Relaxed structures: R-3c LaAlO3(10-11) on R-3m GaGeTe(0001)

4 cells of LaAlO3(10-11) on 7 of GaGeTe(0001), with [01-1-1] along [41-50]; the film is strained by +0.5% and +0.2% in the plane and −0.1% along its normal. The learned potential PET-MAD placed the film on the substrate, for up to three pairs of terminations. DFT then relaxed up to 6 Å on each side of the interface, with the rest of the substrate held and the rest of the film rigid, and the same atoms of each slab alone.

The interface (36 Al, 28 Ga, 28 Ge, 36 La, 108 O and 28 Te atoms), relaxed in r2SCAN+rVV10:
264
Lattice="-2.0269 10.5322 0 -8.1077 -7.0215 0 0 0 56" pbc="T T F"
Te -6.073 -3.508 6.567
Te -8.1 0.002 6.567
Te -4.046 0.002 6.567
Te -10.127 3.513 6.567
Te -6.073 3.513 6.567
Te -2.019 3.513 6.567
Te -4.046 7.024 6.567
Ga -8.101 -2.338 7.824
Ga -4.047 -2.338 7.824
Ga -6.074 1.173 7.824
Ga -2.021 1.173 7.824
Ga -8.101 4.684 7.824
Ga -4.047 4.684 7.824
Ga -2.021 8.194 7.824
Ge -8.107 -2.341 10.247
Ge -4.053 -2.341 10.247
Ge -6.08 1.17 10.247
Ge -2.026 1.17 10.247
Ge -8.107 4.681 10.247
Ge -4.053 4.681 10.247
Ge -2.026 8.192 10.247
Ge -8.108 -4.681 11.059
Ge -6.081 -1.17 11.059
Ge -2.027 -1.17 11.059
Ge -8.108 2.341 11.059
Ge -4.054 2.341 11.059
Ge -6.081 5.851 11.059
Ge -2.027 5.851 11.059
Ga -8.108 -4.681 13.483
Ga -6.081 -1.17 13.483
Ga -2.027 -1.17 13.483
Ga -8.108 2.341 13.483
Ga -4.054 2.341 13.483
Ga -6.081 5.851 13.483
Ga -2.027 5.851 13.483
Te -6.081 -3.511 14.743
Te -8.108 0 14.743
Te -4.054 0 14.743
Te 0 0 14.743
Te -6.081 3.511 14.743
Te -2.027 3.511 14.743
Te -4.054 7.021 14.743
Te -8.108 -4.681 18.309
Te -6.081 -1.17 18.309
Te -2.027 -1.17 18.309
Te -8.108 2.341 18.309
Te -4.054 2.341 18.309
Te -6.081 5.851 18.309
Te -2.027 5.851 18.309
Ga -6.081 -3.511 19.569
Ga -8.108 0 19.569
Ga -4.054 0 19.569
Ga 0 0 19.569
Ga -6.081 3.511 19.569
Ga -2.027 3.511 19.569
Ga -4.054 7.021 19.569
Ge -6.081 -3.511 21.994
Ge -8.108 0 21.994
Ge -4.054 0 21.994
Ge 0 0 21.994
Ge -6.081 3.511 21.994
Ge -2.027 3.511 21.994
Ge -4.054 7.021 21.994
Ge -4.052 -2.351 22.764
Ge -8.111 -2.348 22.801
Ge -6.076 1.178 22.774
Ge -2.022 1.177 22.78
Ge -8.108 4.674 22.803
Ge -4.052 4.68 22.818
Ge -2.016 8.187 22.787
Ga -4.043 -2.45 25.173
Ga -8.165 -2.369 25.234
Ga -6.042 1.23 25.189
Ga -2.001 1.298 25.198
Ga -8.108 4.713 25.237
Ga -1.95 8.125 25.212
Ga -4.062 4.691 25.263
Te -6.056 -1.169 26.316
Te -2.015 -1.145 26.273
Te -8.079 2.332 26.501
Te -4.038 2.348 26.528
Te -8.096 -4.675 26.556
Te -6.1 5.833 26.551
Te -2.031 5.843 26.554
O -7.709 -2.414 29.263
O -4.499 6.318 29.266
La -6.987 -0.267 29.474
La -3.865 8.494 29.522
O -4.252 -1.231 29.785
O -9.337 0.559 29.77
O -5.241 1.343 29.872
O -2.172 10.152 29.877
Al -7.783 -3.104 30.816
Al -4.01 0.309 30.751
Al -9.065 2.082 30.76
Al -4.722 5.662 30.82
O -6.725 -4.286 31.561
O -2.547 -0.766 31.591
O -7.626 0.989 31.587
O -3.683 4.483 31.586
La -4.774 -2.535 31.746
O -7.253 -1.647 31.73
La -0.735 0.908 31.689
O -3.192 1.715 31.678
La -5.798 2.651 31.687
O -8.255 3.471 31.693
O -1.143 3.559 31.736
O -6.212 5.307 31.704
La -1.736 6.232 31.748
O -4.229 7.121 31.752
O -5.157 -0.082 32.077
O -2.125 8.688 32.063
Al -2.762 3.264 32.678
Al -7.826 5.026 32.668
Al -6.82 -0.206 32.861
Al -3.78 8.572 32.868
O -7.393 -5.768 33.753
O -3.403 -2.197 33.765
O -8.473 -0.451 33.755
O -4.353 2.998 33.756
O -5.37 -4.014 33.875
La -7.825 -3.184 33.947
La -3.723 0.397 33.945
La -8.793 2.154 33.943
O -2.335 4.761 33.886
La -4.787 5.591 33.945
O -1.341 -0.489 33.959
O -6.419 1.266 33.958
O -1.804 2.165 33.986
O -6.866 3.926 33.985
O -5.987 -1.408 34.08
O -2.942 7.371 34.08
Al -4.795 -2.558 34.992
Al -0.718 0.949 34.985
Al -5.787 2.704 34.984
Al -1.756 6.217 34.993
O -8.766 -2.022 35.981
O -4.713 1.489 35.981
O -9.78 3.244 35.981
O -5.726 6.755 35.981
O -8.198 -4.641 36.083
O -4.144 -1.131 36.083
La -6.801 -0.22 36.09
O -9.211 0.625 36.083
La -2.747 3.291 36.09
O -5.157 4.136 36.083
La -7.814 5.046 36.09
La -3.76 8.557 36.09
O -6.213 -2.839 36.208
O -2.159 0.672 36.208
O -7.226 2.427 36.208
O -3.172 5.938 36.208
Al -7.812 -3.143 37.182
Al -3.758 0.367 37.182
Al -8.826 2.123 37.182
Al -4.772 5.634 37.182
O -5.356 0.065 38.159
O -1.302 3.576 38.159
O -6.369 5.331 38.159
O -2.315 8.842 38.159
La -4.772 -2.555 38.274
O -7.424 -1.645 38.281
La -0.718 0.956 38.274
O -3.37 1.866 38.281
La -5.785 2.711 38.274
O -8.437 3.621 38.281
La -1.732 6.222 38.274
O -4.383 7.132 38.281
O -6.857 -4.266 38.38
O -2.804 -0.756 38.38
O -7.871 1 38.38
O -3.817 4.51 38.38
Al -6.797 -0.214 39.364
Al -2.744 3.297 39.364
Al -7.811 5.052 39.364
Al -3.757 8.563 39.364
O -5.723 -1.429 40.346
O -1.67 2.082 40.346
O -6.737 3.837 40.346
O -2.683 7.348 40.346
O -5.155 -4.049 40.447
O -1.101 -0.538 40.447
O -6.168 1.217 40.447
O -2.114 4.728 40.447
La -7.812 -3.138 40.454
La -3.758 0.372 40.454
La -8.825 2.128 40.454
La -4.771 5.638 40.454
O -7.224 -5.757 40.572
O -3.17 -2.246 40.572
O -8.237 -0.491 40.572
O -4.183 3.02 40.572
Al -4.769 -2.551 41.546
Al -0.715 0.96 41.546
Al -5.783 2.716 41.546
Al -1.729 6.226 41.546
O -6.366 -2.853 42.523
O -2.313 0.658 42.523
O -7.38 2.413 42.523
O -3.326 5.924 42.523
O -8.435 -4.563 42.645
O -4.381 -1.052 42.645
La -6.796 -0.207 42.638
O -9.448 0.703 42.645
La -2.742 3.304 42.638
O -5.394 4.214 42.645
La -7.81 5.059 42.638
La -3.756 8.57 42.638
O -8.882 -1.919 42.744
O -4.828 1.592 42.744
O -9.895 3.348 42.744
O -5.841 6.858 42.744
Al -7.792 -3.135 43.726
Al -3.76 0.379 43.737
Al -8.827 2.134 43.737
Al -4.751 5.641 43.726
O -6.607 -4.276 44.652
O -2.679 -0.833 44.741
O -7.746 0.922 44.741
O -3.566 4.501 44.652
La -4.759 -2.502 44.763
O -7.226 -1.681 44.841
La -0.761 0.925 44.779
O -3.148 1.818 44.759
La -5.828 2.68 44.779
O -8.215 3.574 44.759
La -1.719 6.275 44.763
O -4.186 7.096 44.841
O -1.082 3.527 44.945
O -6.149 5.282 44.945
O -5.202 0.074 44.954
O -2.162 8.851 44.954
Al -2.727 3.284 45.848
Al -7.794 5.04 45.848
Al -6.787 -0.189 46.05
Al -3.746 8.588 46.05
O -7.423 -5.598 46.66
O -4.382 3.179 46.66
La -7.812 -3.162 46.945
La -4.771 5.615 46.945
O -5.308 -4.067 46.988
O -3.33 -2.227 46.999
O -8.397 -0.472 46.999
O -1.275 -0.399 47.041
La -3.743 0.424 47.025
O -6.342 1.357 47.041
La -8.81 2.18 47.025
O -2.267 4.71 46.988
O -5.867 -1.424 47.13
O -1.929 2.086 47.106
O -6.996 3.841 47.106
O -2.827 7.353 47.13
Al -4.807 -2.586 47.897
Al -1.767 6.191 47.897
Al -0.464 0.99 47.973
Al -5.532 2.746 47.973
O -4.29 1.71 48.842
O -9.357 3.465 48.842
O -8.395 -4.511 48.973
O -5.355 4.266 48.973
La -2.561 3.372 49.174
La -7.629 5.127 49.174
O -4.961 -3.269 49.445
O -1.921 5.508 49.445

The strained slab of R-3c LaAlO3(10-11) alone (36 Al, 36 La and 108 O atoms), relaxed in r2SCAN+rVV10:
180
Lattice="-2.0269 10.5322 0 -8.1077 -7.0215 0 0 0 33.6" pbc="T T F"
O -7.622 -2.398 6.715
O -4.583 6.379 6.715
La -6.967 -0.272 6.926
La -3.927 8.505 6.926
O -4.249 -1.194 7.192
O -9.317 0.561 7.193
O -5.248 1.358 7.316
O -2.208 10.136 7.316
Al -4.015 0.325 8.191
Al -9.082 2.081 8.191
Al -7.779 -3.098 8.255
Al -4.738 5.679 8.255
O -6.728 -4.277 9.012
O -2.555 -0.764 9.018
O -7.622 0.991 9.018
O -3.687 4.5 9.012
La -0.741 0.91 9.122
O -3.204 1.722 9.124
La -5.808 2.665 9.122
O -8.271 3.477 9.124
La -4.779 -2.535 9.182
O -7.272 -1.639 9.181
O -1.15 3.559 9.156
O -6.217 5.315 9.156
La -1.738 6.242 9.182
O -4.231 7.138 9.181
O -5.163 -0.094 9.506
O -2.123 8.683 9.506
Al -2.767 3.275 10.11
Al -7.835 5.03 10.11
Al -6.825 -0.199 10.301
Al -3.785 8.578 10.301
O -7.399 -5.762 11.191
O -3.412 -2.188 11.196
O -8.48 -0.432 11.196
O -4.358 3.015 11.191
O -5.375 -4.007 11.313
O -2.334 4.77 11.313
La -7.833 -3.179 11.382
O -1.348 -0.482 11.389
La -3.731 0.405 11.382
O -6.415 1.274 11.389
La -8.798 2.16 11.382
O -1.81 2.174 11.421
O -6.877 3.929 11.421
La -4.793 5.598 11.382
O -5.996 -1.401 11.519
O -2.955 7.376 11.519
Al -4.803 -2.552 12.429
Al -0.726 0.956 12.42
Al -5.793 2.711 12.42
Al -1.762 6.224 12.429
O -8.774 -2.016 13.417
O -4.72 1.495 13.417
O -9.788 3.25 13.417
O -5.734 6.761 13.417
O -8.205 -4.636 13.518
O -4.151 -1.125 13.518
La -6.808 -0.215 13.526
O -9.219 0.63 13.518
La -2.755 3.296 13.526
O -5.165 4.141 13.518
La -7.822 5.051 13.526
La -3.768 8.562 13.526
O -6.22 -2.833 13.643
O -2.166 0.677 13.643
O -7.234 2.433 13.643
O -3.18 5.944 13.643
Al -7.82 -3.138 14.617
Al -3.766 0.373 14.617
Al -8.833 2.128 14.617
Al -4.779 5.639 14.617
O -5.363 0.07 15.594
O -1.309 3.581 15.594
O -6.377 5.337 15.594
O -2.323 8.847 15.594
La -4.78 -2.55 15.709
O -7.431 -1.639 15.716
La -0.726 0.961 15.709
O -3.377 1.871 15.716
La -5.793 2.717 15.709
O -8.445 3.627 15.716
La -1.739 6.227 15.709
O -4.391 7.137 15.716
O -6.865 -4.261 15.815
O -2.811 -0.75 15.815
O -7.879 1.005 15.815
O -3.825 4.516 15.815
Al -6.805 -0.209 16.799
Al -2.751 3.302 16.799
Al -7.819 5.058 16.799
Al -3.765 8.568 16.799
O -5.731 -1.424 17.781
O -1.677 2.087 17.781
O -6.745 3.843 17.781
O -2.691 7.353 17.781
O -5.162 -4.043 17.882
La -7.819 -3.133 17.89
O -1.108 -0.533 17.882
La -3.765 0.378 17.89
O -6.176 1.223 17.882
La -8.833 2.133 17.89
O -2.122 4.734 17.882
La -4.779 5.644 17.89
O -7.231 -5.752 18.008
O -3.177 -2.241 18.008
O -8.245 -0.485 18.008
O -4.191 3.025 18.008
Al -4.777 -2.545 18.981
Al -0.723 0.966 18.981
Al -5.79 2.721 18.981
Al -1.736 6.232 18.981
O -6.374 -2.848 19.958
O -2.32 0.663 19.958
O -7.388 2.418 19.958
O -3.334 5.929 19.958
O -8.442 -4.558 20.081
O -4.388 -1.047 20.081
La -6.804 -0.202 20.074
O -9.456 0.709 20.081
La -2.75 3.309 20.074
O -5.402 4.219 20.081
La -7.817 5.065 20.074
La -3.764 8.575 20.074
O -8.89 -1.913 20.179
O -4.836 1.598 20.179
O -9.903 3.353 20.179
O -5.849 6.864 20.179
Al -7.799 -3.13 21.162
Al -3.768 0.384 21.173
Al -8.835 2.139 21.173
Al -4.759 5.647 21.162
O -6.615 -4.271 22.087
O -3.574 4.506 22.087
La -4.767 -2.496 22.199
O -2.686 -0.828 22.176
O -7.754 0.927 22.176
La -0.768 0.93 22.215
O -3.156 1.824 22.195
La -5.836 2.685 22.215
O -8.223 3.579 22.195
La -1.727 6.281 22.199
O -7.234 -1.676 22.276
O -4.193 7.101 22.276
O -5.21 0.08 22.39
O -1.09 3.533 22.381
O -6.157 5.288 22.381
O -2.169 8.857 22.39
Al -2.735 3.29 23.283
Al -7.802 5.045 23.283
Al -6.794 -0.183 23.485
Al -3.754 8.593 23.485
O -7.43 -5.593 24.095
O -4.39 3.184 24.095
O -5.315 -4.062 24.424
La -7.819 -3.157 24.38
O -3.338 -2.222 24.434
O -8.405 -0.466 24.434
O -2.275 4.715 24.424
La -4.779 5.62 24.38
O -1.283 -0.393 24.477
La -3.75 0.43 24.46
O -6.35 1.362 24.477
O -1.936 2.091 24.541
La -8.818 2.185 24.46
O -7.004 3.847 24.541
O -5.875 -1.418 24.565
O -2.835 7.359 24.565
Al -4.815 -2.58 25.332
Al -1.774 6.196 25.332
Al -0.472 0.996 25.408
Al -5.539 2.751 25.408
O -4.298 1.716 26.277
O -9.365 3.471 26.277
O -8.403 -4.505 26.408
O -5.363 4.272 26.408
La -2.569 3.377 26.609
La -7.636 5.133 26.609
O -4.969 -3.263 26.881
O -1.929 5.514 26.881

The interface (36 Al, 28 Ga, 28 Ge, 36 La, 108 O and 28 Te atoms), relaxed in r2SCAN+rVV10:
264
Lattice="-2.0269 10.5322 0 -8.1077 -7.0215 0 0 0 56" pbc="T T F"
Te -6.073 -3.508 6.617
Te -8.1 0.002 6.617
Te -4.046 0.002 6.617
Te -10.127 3.513 6.617
Te -6.073 3.513 6.617
Te -2.019 3.513 6.617
Te -4.046 7.024 6.617
Ga -8.101 -2.338 7.874
Ga -4.047 -2.338 7.874
Ga -6.074 1.173 7.874
Ga -2.021 1.173 7.874
Ga -8.101 4.684 7.874
Ga -4.047 4.684 7.874
Ga -2.021 8.194 7.874
Ge -8.107 -2.341 10.297
Ge -4.053 -2.341 10.297
Ge -6.08 1.17 10.297
Ge -2.026 1.17 10.297
Ge -8.107 4.681 10.297
Ge -4.053 4.681 10.297
Ge -2.026 8.192 10.297
Ge -8.108 -4.681 11.109
Ge -6.081 -1.17 11.109
Ge -2.027 -1.17 11.109
Ge -8.108 2.341 11.109
Ge -4.054 2.341 11.109
Ge -6.081 5.851 11.109
Ge -2.027 5.851 11.109
Ga -8.108 -4.681 13.533
Ga -6.081 -1.17 13.533
Ga -2.027 -1.17 13.533
Ga -8.108 2.341 13.533
Ga -4.054 2.341 13.533
Ga -6.081 5.851 13.533
Ga -2.027 5.851 13.533
Te -6.081 -3.511 14.793
Te -8.108 0 14.793
Te -4.054 0 14.793
Te 0 0 14.793
Te -6.081 3.511 14.793
Te -2.027 3.511 14.793
Te -4.054 7.021 14.793
Te -8.108 -4.681 18.359
Te -6.081 -1.17 18.359
Te -2.027 -1.17 18.359
Te -8.108 2.341 18.359
Te -4.054 2.341 18.359
Te -6.081 5.851 18.359
Te -2.027 5.851 18.359
Ga -6.081 -3.511 19.619
Ga -8.108 0 19.619
Ga -4.054 0 19.619
Ga 0 0 19.619
Ga -6.081 3.511 19.619
Ga -2.027 3.511 19.619
Ga -4.054 7.021 19.619
Ge -6.081 -3.511 22.043
Ge -8.108 0 22.043
Ge -4.054 0 22.043
Ge 0 0 22.043
Ge -6.081 3.511 22.043
Ge -2.027 3.511 22.043
Ge -4.054 7.021 22.043
Ge -8.096 -2.342 22.812
Ge -2.034 1.165 22.828
Ge -4.061 4.676 22.83
Ge -2.025 8.2 22.832
Ge -4.047 -2.343 22.852
Ge -6.079 1.168 22.867
Ge -8.099 4.677 22.852
Ga -8.031 -2.295 25.222
Ga -2.089 1.18 25.246
Ga -4.183 4.635 25.247
Ga -4.085 -2.367 25.287
Ga -6.081 1.165 25.313
Ga -8.068 4.653 25.286
Ga -2.009 8.297 25.254
Te -2.058 5.852 26.299
Te -8.123 -4.667 26.399
Te -2.037 -1.149 26.54
Te -6.065 -1.179 26.589
Te -8.102 2.343 26.597
Te -4.064 2.351 26.585
Te -6.095 5.853 26.609
O -6.276 -5.408 29.293
O -7.362 0.047 29.362
La -0.309 0.813 29.478
La -1.349 6.144 29.561
O -0.953 3.795 29.732
O -1.983 9.024 29.715
O -2.553 1.464 29.805
O -3.611 6.74 29.82
Al -2.288 3.048 30.706
Al -3.32 8.321 30.72
Al -6.552 -0.215 30.835
Al -7.562 5.027 30.819
O -5.372 -1.334 31.504
O -6.396 3.926 31.54
O -6.986 -6.034 31.745
O -5.107 -4.054 31.741
O -2.846 -2.37 31.708
O -1.125 -0.478 31.743
La -3.422 0.367 31.684
O -3.859 2.892 31.687
La -4.447 5.627 31.689
La -7.533 -3.203 31.769
O -7.98 -0.785 31.774
O -6.11 1.211 31.778
La -8.533 2.07 31.758
O -2.145 4.797 31.757
O -1.234 2.229 31.896
O -2.232 7.491 31.882
Al -4.45 -2.541 32.67
Al -5.455 2.723 32.682
Al -0.409 0.904 32.858
Al -1.422 6.172 32.871
O -3.907 -1.085 33.803
O -4.908 4.18 33.805
O -7.826 -4.673 33.88
O -6.003 -2.698 33.856
O -8.838 0.598 33.878
O -4.51 1.531 33.937
O -7.009 2.569 33.871
O -9.612 3.183 33.941
La -2.473 3.272 33.901
La -7.458 5.03 33.947
O -5.538 6.79 33.933
La -3.487 8.542 33.902
O -8.608 -2.083 33.955
La -6.443 -0.234 33.953
O -1.929 0.769 33.958
O -2.946 6.05 33.962
Al -7.49 -3.195 34.991
Al -3.433 0.336 34.983
Al -8.501 2.072 34.989
Al -4.447 5.603 34.984
O -6.438 -4.402 35.978
O -2.384 -0.891 35.978
O -7.451 0.864 35.978
O -3.397 4.375 35.978
La -4.448 -2.58 36.087
O -4.94 -0.073 36.079
La -0.394 0.931 36.087
La -5.461 2.687 36.087
O -0.886 3.438 36.079
O -5.953 5.193 36.079
La -1.407 6.197 36.087
O -1.899 8.704 36.079
O -7.007 -1.78 36.205
O -2.954 1.731 36.205
O -8.021 3.486 36.205
O -3.967 6.997 36.205
Al -6.478 -0.241 37.178
Al -2.424 3.27 37.178
Al -7.491 5.025 37.178
Al -3.437 8.536 37.178
O -4.937 -3.969 38.155
O -0.883 -0.458 38.155
O -5.95 1.297 38.155
O -1.896 4.808 38.155
O -7.003 -5.677 38.277
La -7.494 -3.166 38.27
O -2.949 -2.167 38.277
O -8.016 -0.411 38.277
La -3.44 0.345 38.27
La -8.508 2.1 38.27
O -3.962 3.1 38.277
La -4.454 5.611 38.27
O -5.502 -1.346 38.376
O -1.448 2.165 38.376
O -6.516 3.92 38.376
O -2.462 7.431 38.376
Al -4.454 -2.582 39.36
Al -0.401 0.929 39.36
Al -5.468 2.684 39.36
Al -1.414 6.195 39.36
O -8.473 -2.063 40.342
O -4.419 1.448 40.342
O -9.486 3.203 40.342
O -5.432 6.714 40.342
O -5.961 -3 40.443
O -1.907 0.51 40.443
O -6.974 2.266 40.443
O -2.921 5.777 40.443
La -6.482 -0.24 40.451
La -2.428 3.27 40.451
La -7.496 5.026 40.451
La -3.442 8.536 40.451
O -8.029 -4.707 40.569
O -3.975 -1.197 40.569
O -9.042 0.559 40.569
O -4.988 4.069 40.569
Al -7.499 -3.168 41.542
Al -3.445 0.343 41.542
Al -8.512 2.098 41.542
Al -4.458 5.609 41.542
O -6.971 -1.63 42.519
O -2.917 1.881 42.519
O -7.985 3.636 42.519
O -3.931 7.147 42.519
La -4.461 -2.582 42.635
O -4.983 0.173 42.642
La -0.408 0.929 42.635
La -5.475 2.684 42.635
O -0.929 3.683 42.642
O -5.997 5.439 42.642
La -1.421 6.195 42.635
O -1.943 8.949 42.642
O -6.523 -4.273 42.74
O -2.47 -0.762 42.74
O -7.537 0.993 42.74
O -3.483 4.504 42.74
Al -6.485 -0.214 43.719
Al -2.433 3.281 43.731
Al -7.498 5.052 43.719
Al -3.447 8.547 43.731
O -5.121 -4.005 44.825
La -7.537 -3.171 44.754
O -2.918 -2.421 44.758
O -5.38 -1.33 44.759
La -3.394 0.343 44.816
O -6.135 1.261 44.825
La -8.55 2.096 44.754
O -1.349 2.099 44.783
O -3.931 2.845 44.758
O -6.394 3.937 44.759
La -4.407 5.61 44.816
O -2.363 7.365 44.783
O -6.956 -5.957 44.85
O -7.969 -0.691 44.85
O -0.95 -0.552 44.893
O -1.964 4.715 44.893
Al -4.444 -2.555 45.842
Al -5.457 2.711 45.842
Al -0.406 0.897 46.041
Al -1.419 6.163 46.041
O -4.647 1.393 46.834
O -5.661 6.659 46.834
O -5.974 -2.641 46.949
La -6.439 -0.212 46.914
O -6.987 2.625 46.949
La -7.452 5.054 46.914
O -7.852 -4.622 46.969
O -3.748 -1.177 46.952
O -8.865 0.644 46.969
O -2.009 0.72 47.014
La -2.445 3.253 47.01
O -4.761 4.089 46.952
O -3.022 5.986 47.014
La -3.459 8.519 47.01
O -8.598 -2.07 47.168
O -9.611 3.196 47.168
Al -7.429 -3.169 47.884
Al -8.442 2.097 47.884
Al -3.555 0.588 48.012
Al -4.568 5.854 48.012
O -3.286 2.189 48.886
O -4.3 7.455 48.886
O -4.837 -0.163 49.036
O -5.851 5.103 49.036
La -4.548 -2.479 49.148
La -5.562 2.788 49.148
O -6.659 -3.253 49.396
O -7.673 2.013 49.396

The strained slab of R-3c LaAlO3(10-11) alone (36 Al, 36 La and 108 O atoms), relaxed in r2SCAN+rVV10:
180
Lattice="-2.0269 10.5322 0 -8.1077 -7.0215 0 0 0 33.6" pbc="T T F"
O -6.374 -5.26 6.802
O -7.387 0.006 6.802
La -0.33 0.86 6.945
La -1.344 6.127 6.945
O -1.005 3.802 7.126
O -2.018 9.068 7.126
O -2.572 1.47 7.253
O -3.585 6.736 7.253
Al -2.302 3.059 8.145
Al -3.316 8.325 8.145
Al -6.56 -0.219 8.269
Al -7.574 5.047 8.269
O -5.377 -1.331 8.947
O -6.39 3.936 8.947
O -2.844 -2.372 9.139
La -3.431 0.371 9.125
O -3.858 2.894 9.139
La -4.445 5.637 9.125
O -5.105 -4.051 9.206
La -7.523 -3.196 9.194
O -7.987 -0.792 9.208
O -1.13 -0.469 9.188
O -6.118 1.215 9.206
La -8.537 2.07 9.194
O -9 4.474 9.208
O -2.144 4.798 9.188
O -1.211 2.235 9.307
O -2.225 7.501 9.307
Al -4.449 -2.535 10.114
Al -5.463 2.731 10.113
Al -0.41 0.909 10.298
Al -1.424 6.175 10.298
O -3.905 -1.078 11.24
O -4.919 4.189 11.24
O -7.83 -4.662 11.312
O -6.008 -2.687 11.296
O -8.843 0.604 11.312
O -7.022 2.579 11.295
La -2.473 3.281 11.336
La -3.487 8.548 11.336
O -8.616 -2.076 11.394
La -6.448 -0.228 11.39
O -1.939 0.791 11.388
O -4.526 1.536 11.377
O -9.629 3.19 11.394
La -7.461 5.038 11.39
O -2.952 6.057 11.388
O -5.539 6.802 11.377
Al -7.493 -3.186 12.425
Al -3.437 0.346 12.418
Al -8.507 2.08 12.425
Al -4.451 5.612 12.418
O -6.44 -4.393 13.413
O -2.387 -0.883 13.413
O -7.454 0.873 13.413
O -3.4 4.384 13.413
La -4.45 -2.571 13.522
O -4.942 -0.064 13.514
La -0.396 0.94 13.522
La -5.464 2.695 13.522
O -0.888 3.446 13.514
O -5.956 5.202 13.514
La -1.41 6.206 13.522
O -1.902 8.713 13.514
O -7.01 -1.772 13.639
O -2.956 1.739 13.639
O -8.023 3.495 13.639
O -3.969 7.005 13.639
Al -6.48 -0.232 14.613
Al -2.426 3.279 14.613
Al -7.494 5.034 14.613
Al -3.44 8.545 14.613
O -4.939 -3.96 15.59
O -0.885 -0.45 15.59
O -5.953 1.306 15.59
O -1.899 4.816 15.59
O -7.005 -5.668 15.713
La -7.497 -3.157 15.706
O -2.951 -2.158 15.713
O -8.018 -0.402 15.713
La -3.443 0.354 15.706
La -8.51 2.109 15.706
O -3.965 3.109 15.713
La -4.456 5.62 15.706
O -5.505 -1.337 15.811
O -1.451 2.174 15.811
O -6.518 3.929 15.811
O -2.464 7.44 15.811
Al -4.457 -2.573 16.795
Al -0.403 0.938 16.795
Al -5.47 2.693 16.795
Al -1.417 6.204 16.795
O -8.475 -2.054 17.777
O -4.421 1.456 17.777
O -9.489 3.212 17.777
O -5.435 6.723 17.777
O -5.963 -2.991 17.878
La -6.485 -0.232 17.886
O -1.91 0.519 17.878
O -6.977 2.275 17.878
La -2.431 3.279 17.886
La -7.498 5.034 17.886
O -2.923 5.785 17.878
La -3.444 8.545 17.886
O -8.031 -4.699 18.004
O -3.977 -1.188 18.004
O -9.045 0.568 18.004
O -4.991 4.078 18.004
Al -7.501 -3.159 18.977
Al -3.447 0.352 18.977
Al -8.515 2.107 18.977
Al -4.461 5.618 18.977
O -6.974 -1.621 19.954
O -2.92 1.889 19.954
O -7.987 3.645 19.954
O -3.933 7.156 19.954
La -4.464 -2.573 20.07
O -4.986 0.181 20.077
La -0.41 0.938 20.07
La -5.477 2.693 20.07
O -0.932 3.692 20.077
O -5.999 5.447 20.077
La -1.423 6.204 20.07
O -1.945 8.958 20.077
O -6.526 -4.264 20.175
O -2.472 -0.754 20.175
O -7.539 1.002 20.175
O -3.486 4.513 20.175
Al -6.487 -0.205 21.154
Al -2.436 3.29 21.166
Al -7.501 5.061 21.154
Al -3.449 8.556 21.166
La -7.539 -3.162 22.189
O -2.92 -2.412 22.193
O -5.383 -1.321 22.194
La -8.553 2.104 22.189
O -1.352 2.108 22.218
O -3.934 2.854 22.193
O -6.396 3.945 22.194
O -2.365 7.374 22.218
O -6.958 -5.948 22.285
O -5.124 -3.996 22.26
O -7.972 -0.682 22.285
O -0.953 -0.543 22.328
La -3.396 0.352 22.251
O -6.137 1.27 22.26
O -1.966 4.723 22.328
La -4.41 5.618 22.251
Al -4.446 -2.546 23.277
Al -5.46 2.72 23.277
Al -0.408 0.905 23.476
Al -1.422 6.172 23.476
La -6.441 -0.203 24.349
O -4.65 1.402 24.269
La -7.455 5.063 24.349
O -5.663 6.668 24.269
O -7.854 -4.613 24.404
O -5.976 -2.632 24.384
O -3.75 -1.168 24.387
O -8.868 0.653 24.404
O -2.011 0.729 24.449
O -6.99 2.634 24.384
La -2.448 3.262 24.445
O -4.764 4.098 24.387
O -3.025 5.995 24.449
La -3.461 8.528 24.445
O -8.6 -2.061 24.603
O -9.614 3.205 24.603
Al -7.431 -3.16 25.319
Al -8.445 2.106 25.319
Al -3.558 0.597 25.447
Al -4.571 5.863 25.447
O -3.289 2.198 26.321
O -4.302 7.464 26.321
O -4.84 -0.155 26.471
O -5.853 5.112 26.471
La -4.551 -2.47 26.583
La -5.564 2.796 26.583
O -6.662 -3.244 26.831
O -7.675 2.022 26.831
